Relaxed structures from a DFT study of an adlayer of NH2 on Al/Sc-terminated Al3Sc(111)

They can include metastable forms and reference structures, such as a clean host or a free molecule. Learned potentials proposed many of the starting structures, and made any amorphous part.

A slab (Al48H32N16Sc16), relaxed in rev-vdW-DF2 with the first 32 atoms held:
112
Lattice="11.5808 0 0 -5.7904 10.0292 0 0 0 25" pbc="T T F"
Sc 0 0 6
Al 2.895 0 6
Sc 5.79 0 6
Al 8.686 0 6
Al -1.448 2.507 6
Al 1.448 2.507 6
Al 4.343 2.507 6
Al 7.238 2.507 6
Sc -2.895 5.015 6
Al 0 5.015 6
Sc 2.895 5.015 6
Al 5.79 5.015 6
Al -4.343 7.522 6
Al -1.448 7.522 6
Al 1.448 7.522 6
Al 4.343 7.522 6
Al 1.448 0.836 8.364
Al 4.343 0.836 8.364
Al 7.238 0.836 8.364
Al 10.133 0.836 8.364
Sc 0 3.343 8.364
Al 2.895 3.343 8.364
Sc 5.79 3.343 8.364
Al 8.686 3.343 8.364
Al -1.448 5.85 8.364
Al 1.448 5.85 8.364
Al 4.343 5.85 8.364
Al 7.238 5.85 8.364
Sc -2.895 8.358 8.364
Al 0 8.358 8.364
Sc 2.895 8.358 8.364
Al 5.79 8.358 8.364
Al 5.8 1.623 10.627
Al -2.933 6.651 10.639
Al 0.064 1.722 10.734
Al 7.213 4.134 10.654
Al 1.451 4.175 10.655
Al 4.347 4.15 10.661
Al 2.902 6.756 10.674
Al -4.342 9.228 10.668
Al -1.451 9.212 10.694
Al 4.349 9.188 10.691
Al -1.365 4.194 10.777
Al 1.52 9.231 10.812
Sc 8.801 1.682 10.877
Sc 5.717 6.641 10.903
Sc 0.08 6.708 10.895
Sc 2.953 1.689 11.122
Al 7.033 2.48 12.799
Al -1.616 7.611 12.836
Sc 2.822 5.12 12.886
Al -4.262 7.479 12.911
Sc 8.6 5.002 12.969
Sc 5.745 10.027 13.018
Sc 5.651 0.06 13.123
Al 5.58 4.803 13.056
Al -1.385 2.642 13.207
Al 1.597 7.634 13.169
Al 1.563 2.48 13.33
Al -3.067 9.867 13.262
Al -0.156 5.546 13.536
Al 8.579 0.475 13.571
Al 4.769 7.357 13.578
Al 4.069 2.313 14.024
N 6.792 3.764 14.263
N 0.893 4.082 14.278
N 3.953 9.059 14.311
N -1.765 8.742 14.421
N -3.711 6.504 14.511
N -0.472 1.555 14.61
N 4.255 4.164 14.604
N 0.94 8.751 14.625
N -2.092 3.832 14.663
H 7.66 4.109 14.727
N 2.444 6.405 14.655
N -4.438 9.475 14.751
H 0.207 3.624 14.897
H 1.552 4.515 14.944
H 3.259 8.522 14.854
H 6.314 3.221 14.997
H 3.441 4.705 14.955
H -0.922 9.012 14.951
N 5.263 1.347 15.145
H 7.092 6.243 15.126
H -2.901 6.708 15.099
H -4.426 8.519 15.122
H -2.511 8.608 15.108
H 4.549 9.453 15.058
H 10.292 1.417 15.238
H 0.306 1.822 15.228
N 2.478 2.075 15.168
H -1.544 4.506 15.218
H 1.595 6.431 15.245
H 0.509 8.032 15.235
H 1.506 9.349 15.24
H 6.271 1.269 15.296
H 9.135 3.124 15.32
H 3.239 6.694 15.264
H 4.905 4.265 15.386
N -0.375 6.136 15.412
H 1.008 0.056 15.501
N 8.409 1.035 15.472
N 5.065 6.959 15.471
H 2.424 1.133 15.564
H -1.054 6.827 15.73
H 4.805 0.868 15.928
H 7.872 1.813 15.858
H 5.307 6.068 15.904
H 2.463 2.733 15.955
H 5.429 7.692 16.085
H -0.093 5.592 16.233
H 8.704 0.47 16.276
